Relaxed structures from a DFT study of F on O's site next to a vacancy of Si in SiO2 (P3221)

They can include metastable forms, forms that only their symmetry keeps from distorting, and reference structures, such as a clean host or a free molecule. Many lattices were held, and may come from another functional. Learned potentials proposed many of the starting structures, and made any amorphous part.

A supercell with the defect (1 F, 47 O and 23 Si atoms, net moment 1 μB), relaxed in r2SCAN:
71
Lattice="0 -8.5203 -5.416 0 8.5203 -5.416 9.8384 0 -5.416" pbc="T T T"
O 7.992 0.682 -13.95
O 6.296 -1.217 -13.392
O 8.686 3.122 -13.355
Si 7.209 -0.053 -12.745
Si 9.625 4.242 -12.685
Si 9.663 -4.224 -12.615
O 8.717 5.426 -12.077
O 8.721 -3.158 -11.863
O 6.234 0.9 -11.888
O 8.34 -0.599 -11.722
O 5.836 3.465 -11.608
O 3.255 -0.559 -11.434
Si 8.76 -1.892 -10.865
Si 3.746 -1.969 -10.82
Si 6.228 2.113 -10.831
Si 8.617 6.462 -10.843
O 7.738 -5.913 -10.334
O 5.207 -1.784 -10.171
O 7.688 2.335 -10.196
O 2.74 2.443 -10.211
O 2.726 -2.459 -9.67
O 0.276 1.716 -9.711
O 7.691 5.839 -9.672
O 7.75 -2.08 -9.626
O 5.199 1.796 -9.627
Si 8.644 -6.491 -9.121
Si 1.254 -2.217 -9.055
Si 6.218 6.113 -9.068
O 5.572 -6.253 -9.029
Si 6.274 -2.047 -8.99
Si 3.725 2.004 -9.007
Si 8.642 2.018 -8.938
O 4.423 -5.498 -8.489
O 0.766 -3.567 -8.333
O 6.058 -3.476 -8.29
O 3.239 0.629 -8.329
O 5.704 4.783 -8.315
O 8.054 0.794 -8.072
O 1.27 -1.045 -7.949
O 6.125 -0.909 -7.851
O 3.738 3.141 -7.854
O 8.678 3.263 -7.926
Si 5.057 -4.369 -7.414
Si 2.315 -0.07 -7.204
Si 4.674 4.267 -7.183
Si 7.047 0.112 -7.002
O 3.892 -3.447 -6.744
O 1.378 -7.419 -6.639
O 3.77 5.476 -6.616
O 1.446 1.026 -6.405
O 3.261 -0.924 -6.219
O 6.064 1.126 -6.18
O 0.779 -4.931 -6.103
O 0.62 3.544 -6.078
O 7.976 -0.673 -5.939
O 5.499 3.684 -5.92
Si 3.785 -2.303 -5.574
Si 1.29 -6.313 -5.457
Si 1.218 2.227 -5.364
Si 6.149 2.424 -5.187
O 5.23 -2.052 -4.887
O 0.405 -1.739 -4.832
F 2.62 2.679 -4.827
O 0.255 6.731 -4.836
O 2.768 -2.759 -4.395
O 0.277 1.734 -4.142
Si 1.37 -2.36 -3.69
O 3.212 0.466 -3.138
O 0.76 -3.687 -3.004
O 1.529 -1.249 -2.518
Si 2.346 -0.035 -1.834

A supercell with the defect (1 F, 47 O and 23 Si atoms, net moment 1 μB), relaxed in HSE06:
71
Lattice="0 -8.5203 -5.416 0 8.5203 -5.416 9.8384 0 -5.416" pbc="T T T"
O 7.988 0.697 -13.948
O 6.312 -1.215 -13.407
O 8.71 3.124 -13.367
Si 7.223 -0.059 -12.752
Si 9.644 4.237 -12.69
Si 9.661 -4.229 -12.608
O 8.743 5.417 -12.075
O 6.253 0.874 -11.875
O 8.722 -3.182 -11.83
O 8.363 -0.622 -11.753
O 5.833 3.436 -11.627
O 3.256 -0.584 -11.426
Si 8.759 -1.897 -10.865
Si 3.734 -1.993 -10.808
Si 6.222 2.098 -10.835
Si 8.614 6.451 -10.848
O 7.731 -5.9 -10.325
O 7.668 2.331 -10.183
O 2.724 2.435 -10.203
O 5.183 -1.811 -10.143
O 2.699 -2.477 -9.676
O 0.261 1.701 -9.736
O 7.673 5.825 -9.695
O 7.732 -2.05 -9.64
O 5.181 1.79 -9.645
Si 8.645 -6.486 -9.129
Si 6.214 6.116 -9.074
O 5.536 -6.242 -9.048
Si 1.242 -2.209 -9.048
Si 6.272 -2.035 -8.981
Si 3.72 2.006 -9.011
Si 8.63 2.021 -8.935
O 4.45 -5.449 -8.526
O 0.755 -3.545 -8.309
O 6.094 -3.451 -8.251
O 3.246 0.641 -8.316
O 5.699 4.797 -8.312
O 8.053 0.811 -8.051
O 1.282 -1.029 -7.958
O 6.12 -0.882 -7.862
O 3.745 3.148 -7.868
O 8.681 3.275 -7.939
Si 5.074 -4.359 -7.418
Si 2.324 -0.066 -7.202
Si 4.678 4.264 -7.187
Si 7.047 0.114 -6.997
O 3.912 -3.445 -6.742
O 1.399 -7.435 -6.642
O 3.772 5.458 -6.603
O 1.46 1.019 -6.391
O 3.267 -0.929 -6.228
O 6.074 1.114 -6.156
O 0.782 -4.955 -6.122
O 0.632 3.53 -6.089
O 7.972 -0.693 -5.955
O 5.508 3.669 -5.94
Si 3.786 -2.303 -5.579
Si 1.289 -6.329 -5.466
Si 1.208 2.218 -5.359
Si 6.149 2.423 -5.185
O 5.217 -2.044 -4.878
O 0.394 -1.741 -4.817
F 2.592 2.671 -4.788
O 0.234 6.735 -4.817
O 2.758 -2.759 -4.415
O 0.252 1.725 -4.154
Si 1.373 -2.36 -3.692
O 3.261 0.45 -3.107
O 0.777 -3.687 -3.002
O 1.544 -1.254 -2.526
Si 2.36 -0.057 -1.827

A supercell with the defect (1 F, 47 O and 23 Si atoms, net moment 1 μB), relaxed in PBEsol:
71
Lattice="0 -8.5203 -5.416 0 8.5203 -5.416 9.8384 0 -5.416" pbc="T T T"
O 7.992 0.67 -13.948
O 6.27 -1.224 -13.389
O 8.649 3.146 -13.368
Si 7.191 -0.057 -12.739
Si 9.602 4.26 -12.688
Si 9.658 -4.232 -12.617
O 8.676 5.449 -12.094
O 8.706 -3.147 -11.887
O 6.201 0.902 -11.894
O 8.322 -0.584 -11.696
O 5.821 3.472 -11.586
O 3.255 -0.525 -11.423
Si 8.763 -1.895 -10.862
Si 3.742 -1.947 -10.83
Si 6.227 2.107 -10.819
Si 8.614 6.47 -10.836
O 7.751 -5.939 -10.367
O 5.226 -1.773 -10.202
O 7.706 2.337 -10.212
O 2.765 2.453 -10.234
O 2.746 -2.459 -9.652
O 0.297 1.721 -9.674
O 7.766 -2.118 -9.606
O 5.219 1.786 -9.589
O 7.709 5.825 -9.648
Si 8.643 -6.493 -9.119
Si 1.257 -2.229 -9.057
Si 6.216 6.099 -9.07
O 5.631 -6.234 -9.014
Si 6.269 -2.074 -9.002
Si 3.721 1.994 -9.005
Si 8.646 2 -8.936
O 4.444 -5.592 -8.501
O 0.766 -3.602 -8.359
O 3.225 0.603 -8.352
O 6.022 -3.528 -8.339
O 5.696 4.758 -8.325
O 8.042 0.752 -8.101
O 1.24 -1.066 -7.927
O 8.659 3.235 -7.897
O 6.107 -0.959 -7.83
O 3.707 3.125 -7.834
Si 5.037 -4.399 -7.415
Si 2.303 -0.079 -7.204
Si 4.653 4.266 -7.183
Si 7.035 0.091 -7.009
O 3.858 -3.468 -6.772
O 1.338 -7.415 -6.636
O 3.748 5.49 -6.632
O 1.443 1.036 -6.409
O 3.267 -0.924 -6.215
O 6.029 1.12 -6.214
O 0.778 -4.906 -6.078
O 0.58 3.555 -6.065
O 7.965 -0.65 -5.906
O 5.483 3.692 -5.906
Si 3.784 -2.321 -5.587
Si 1.291 -6.307 -5.45
Si 1.217 2.241 -5.36
Si 6.153 2.412 -5.214
O 5.246 -2.07 -4.916
O 0.27 6.732 -4.854
O 0.419 -1.725 -4.844
F 2.624 2.736 -4.846
O 2.777 -2.794 -4.4
O 0.296 1.724 -4.123
Si 1.389 -2.34 -3.689
O 3.277 0.672 -3.067
O 0.764 -3.665 -2.989
O 1.591 -1.209 -2.545
Si 2.39 0.037 -1.861

A supercell with the defect (1 F, 47 O and 23 Si atoms, net moment 1 μB), relaxed in RPBE:
71
Lattice="0 -8.5203 -5.416 0 8.5203 -5.416 9.8384 0 -5.416" pbc="T T T"
O 7.999 0.638 -13.963
O 6.26 -1.232 -13.35
O 8.669 3.09 -13.306
Si 7.187 -0.046 -12.728
Si 9.609 4.251 -12.676
Si 9.661 -4.223 -12.622
O 8.675 5.452 -12.103
O 8.702 -3.118 -11.917
O 6.191 0.938 -11.907
O 8.317 -0.546 -11.66
O 5.798 3.519 -11.553
O 3.242 -0.513 -11.407
Si 8.765 -1.882 -10.861
Si 3.762 -1.945 -10.833
Si 6.23 2.139 -10.817
Si 8.634 6.485 -10.844
O 7.746 -5.903 -10.329
O 5.254 -1.747 -10.22
O 7.723 2.375 -10.228
O 2.786 2.47 -10.244
O 0.306 1.709 -9.687
O 2.78 -2.484 -9.648
O 7.786 -2.134 -9.59
O 5.242 1.784 -9.57
O 7.729 5.849 -9.641
Si 8.653 -6.507 -9.107
Si 1.278 -2.248 -9.068
Si 6.226 6.111 -9.064
O 5.563 -6.281 -9.012
Si 6.278 -2.07 -8.997
Si 3.732 1.996 -9.003
Si 8.653 2.007 -8.946
O 4.381 -5.567 -8.452
O 0.776 -3.634 -8.388
O 3.224 0.593 -8.368
O 6.016 -3.524 -8.336
O 5.707 4.745 -8.349
O 8.047 0.74 -8.133
O 1.248 -1.095 -7.92
O 8.654 3.225 -7.877
O 6.1 -0.951 -7.821
O 3.704 3.122 -7.819
Si 5.009 -4.374 -7.404
Si 2.289 -0.067 -7.21
Si 4.665 4.271 -7.188
Si 7.041 0.107 -7.013
O 3.835 -3.415 -6.763
O 1.354 -7.374 -6.674
O 3.754 5.51 -6.657
O 1.383 1.06 -6.47
O 3.254 -0.861 -6.169
O 6.037 1.141 -6.209
O 0.788 -4.871 -6.064
O 0.627 3.609 -6.035
O 7.999 -0.624 -5.916
O 5.5 3.726 -5.897
Si 3.785 -2.272 -5.564
Si 1.304 -6.286 -5.456
Si 1.225 2.246 -5.377
Si 6.142 2.432 -5.185
O 5.262 -2.022 -4.912
O 0.434 -1.716 -4.855
F 2.669 2.668 -4.88
O 0.305 6.74 -4.875
O 2.799 -2.759 -4.353
O 0.313 1.726 -4.126
Si 1.371 -2.354 -3.681
O 3.222 0.456 -3.157
O 0.75 -3.708 -3.024
O 1.485 -1.244 -2.484
Si 2.344 -0.008 -1.846
